Relaxed surfaces of MnFeC (P63mc)

Miller indices refer to the conventional cell with roughly a = 2.6 Å, c = 8.9 Å. A slab's termination, or an adsorbate's site, needn't be the most stable one. Unless it was free, the lattice is the bulk crystal's, which may come from another functional.

A (10-10) slab (10 C, 10 Fe and 10 Mn atoms), relaxed in PBEsol:
30
Lattice="2.5833 0 0 0 8.818 0 0 0 23.9747" pbc="T T F"
C 1.292 2.234 7.264
Mn 1.292 5.324 7.27
Fe 1.292 7.895 7.304
C 0 6.62 7.669
Mn 0 1.027 7.89
Fe 0 3.417 7.916
Mn 0 5.357 9.341
C 0 2.202 9.422
Fe 0 7.849 9.371
Mn 1.292 0.955 10.136
C 1.292 6.612 10.088
Fe 1.292 3.442 10.153
C 1.292 2.197 11.642
Mn 1.292 5.363 11.604
Fe 1.292 7.846 11.597
C 0 6.606 12.333
Mn 0 0.954 12.371
Fe 0 3.437 12.377
Mn 0 5.364 13.838
Fe 0 7.851 13.821
C 0 2.203 13.887
Mn 1.292 0.948 14.634
Fe 1.292 3.44 14.604
C 1.292 6.611 14.553
Mn 1.292 5.436 16.085
Fe 1.292 7.826 16.058
C 1.292 2.21 16.306
Mn 0 0.915 16.705
Fe 0 3.486 16.671
C 0 6.643 16.711

A (10-11) slab (10 C, 10 Fe and 10 Mn atoms), relaxed in PBEsol with the first 12 atoms held:
30
Lattice="2.5833 0 0 1.2917 9.0974 0 0 0 24.7612" pbc="T T F"
Fe 1.292 2.422 10.336
Fe 2.583 6.879 10.698
C 1.292 5.494 11.116
C 1.292 0.854 11.477
Mn 1.292 8.564 11.894
Mn 1.292 3.923 12.256
Fe 2.583 1.872 12.505
Fe 1.292 6.329 12.866
C 2.583 4.944 13.284
C 2.583 0.304 13.646
Mn 2.583 8.013 14.063
Mn 2.583 3.373 14.424
C 1.292 1.837 7.271
Mn 2.583 0.572 7.622
Mn 1.292 4.938 8.051
Fe 2.583 2.931 8.157
Fe 1.292 7.442 8.602
C 2.583 6.113 8.759
C 2.583 1.381 9.328
Mn 1.292 0.006 9.764
Mn 2.583 4.474 10.056
Fe 1.292 1.325 14.661
Fe 2.583 5.8 14.982
C 1.292 4.437 15.426
C 2.583 8.81 16.006
Mn 1.292 7.462 16.159
Mn 1.292 2.888 16.609
Fe 2.583 0.879 16.664
Fe 1.292 5.253 17.109
C 2.583 4.024 17.473

A (20-21) slab (20 C, 20 Fe and 20 Mn atoms), relaxed in PBEsol with the first 24 atoms held:
60
Lattice="2.5833 0 0 1.2917 17.7774 0 0 0 25.5622" pbc="T T F"
C 1.292 6.093 10.654
Mn 2.583 13.702 10.868
Mn 1.292 9.234 11.053
Fe 2.583 16.164 11.18
Fe 1.292 11.697 11.365
C 1.292 1.531 11.579
C 1.292 14.84 11.764
Mn 1.292 4.672 11.977
Mn 2.583 0.204 12.162
Fe 1.292 7.135 12.29
Fe 2.583 2.667 12.475
C 1.292 10.279 12.689
C 2.583 5.811 12.874
Mn 1.292 13.42 13.087
Mn 2.583 8.952 13.272
Fe 1.292 15.883 13.399
Fe 2.583 11.415 13.584
C 2.583 1.249 13.798
C 2.583 14.559 13.983
Mn 2.583 4.391 14.197
Mn 2.583 17.7 14.382
Fe 2.583 6.853 14.509
Fe 1.292 2.386 14.694
C 2.583 9.997 14.908
C 1.292 1.981 7.288
Mn 1.292 5.142 7.682
Mn 2.583 0.769 7.792
Fe 2.583 3.174 8.034
Fe 1.292 7.703 8.035
C 2.583 6.392 8.228
C 1.292 10.872 8.365
Mn 2.583 9.591 8.829
Mn 1.292 13.947 8.79
Fe 1.292 16.474 9.033
Fe 2.583 11.967 9.165
C 2.583 1.788 9.386
C 2.583 15.175 9.372
Mn 2.583 4.941 9.73
Mn 1.292 0.479 9.986
Fe 2.583 7.408 10.075
Fe 1.292 2.946 10.264
C 2.583 10.554 10.491
C 1.292 5.533 15.072
Mn 2.583 13.14 15.314
Mn 1.292 8.664 15.526
Fe 2.583 15.615 15.563
Fe 1.292 11.134 15.796
C 1.292 0.947 16.202
C 1.292 14.318 16.175
Mn 1.292 4.171 16.435
Mn 1.292 17.401 16.528
Fe 2.583 2.158 16.748
Fe 1.292 6.55 16.717
C 2.583 5.29 17.213
C 1.292 9.71 17.333
Mn 1.292 12.935 17.538
Mn 2.583 8.379 17.578
Fe 1.292 15.344 17.744
Fe 2.583 10.951 17.841
C 2.583 14.169 18.255

A (10-12) slab (12 C, 12 Fe and 12 Mn atoms), relaxed in PBEsol with the first 14 atoms held:
36
Lattice="2.5833 0 0 0 9.8883 0 0 0 25.6894" pbc="T T F"
C 1.292 4.211 10.569
Fe 0 0.373 11.13
Mn 1.292 2.428 11.337
C 0 8.48 11.899
Mn 1.292 7.035 12.002
Fe 1.292 4.642 12.46
C 0 3.199 12.564
Fe 1.292 9.249 13.125
Mn 0 1.416 13.332
C 1.292 7.468 13.894
Mn 0 6.023 13.997
Fe 0 3.63 14.455
C 1.292 2.187 14.559
Fe 0 8.236 15.12
Fe 0 2.318 7.332
Mn 1.292 4.252 7.461
C 0 0.535 7.861
Mn 1.292 9.049 8.068
C 0 5.304 8.367
Fe 1.292 6.632 8.519
Fe 1.292 1.377 9.159
Mn 0 3.432 9.336
C 1.292 9.476 9.886
Mn 0 8.032 10.024
Fe 0 5.644 10.442
Mn 1.292 0.386 15.349
C 0 6.483 15.914
Mn 1.292 4.997 16.011
Fe 1.292 2.633 16.42
C 0 1.201 16.565
Fe 1.292 7.169 17.128
Mn 0 9.249 17.388
Mn 0 4.066 17.884
C 1.292 5.446 17.93
C 1.292 0.296 18.447
Fe 0 1.59 18.375

A (20-23) slab (20 C, 20 Fe and 20 Mn atoms), relaxed in PBEsol with the first 20 atoms held:
60
Lattice="2.5833 0 0 1.2917 18.87 0 0 0 24.9089" pbc="T T F"
Mn 2.583 8.611 10.531
Fe 2.583 6.28 11.24
C 1.292 0.204 11.322
Fe 2.583 10.931 11.414
Mn 1.292 12.997 11.403
C 1.292 4.856 11.496
Mn 1.292 17.648 11.577
Fe 1.292 15.317 12.286
Mn 1.292 3.164 12.448
C 2.583 9.242 12.367
Fe 2.583 1.098 12.46
C 2.583 13.893 12.542
Mn 1.292 7.815 12.622
Fe 1.292 5.484 13.331
C 1.292 18.279 13.413
Fe 1.292 10.135 13.505
Mn 2.583 12.201 13.494
C 2.583 4.06 13.587
Mn 2.583 16.852 13.668
Fe 2.583 14.521 14.377
C 1.292 1.664 7.259
Mn 1.292 14.401 7.349
Fe 2.583 12.465 7.426
Mn 2.583 0.367 7.462
C 2.583 10.754 8.147
C 2.583 15.547 8.121
Fe 1.292 16.875 8.165
Fe 2.583 2.65 8.266
Mn 1.292 4.658 8.389
Mn 1.292 9.41 8.487
C 2.583 0.967 9.247
C 2.583 5.741 9.237
Fe 1.292 7.087 9.196
Fe 1.292 11.727 9.344
Mn 2.583 13.788 9.302
Mn 2.583 18.417 9.519
Fe 2.583 16.103 10.171
Mn 2.583 3.964 10.327
C 1.292 10.031 10.258
Fe 1.292 1.889 10.372
C 1.292 14.708 10.434
Fe 1.292 0.306 14.541
C 1.292 8.482 14.476
Mn 2.583 2.375 14.556
C 1.292 13.105 14.637
Mn 2.583 7.018 14.728
Fe 2.583 4.726 15.382
Fe 2.583 9.294 15.612
C 1.292 3.329 15.673
Mn 1.292 11.379 15.652
Mn 1.292 16.05 15.701
C 2.583 17.411 15.695
Fe 1.292 13.692 16.395
Fe 1.292 18.502 16.476
C 2.583 7.67 16.594
C 2.583 12.412 16.612
Mn 1.292 1.64 16.658
Mn 1.292 6.299 16.694
Fe 1.292 3.937 17.446
C 2.583 2.672 17.647
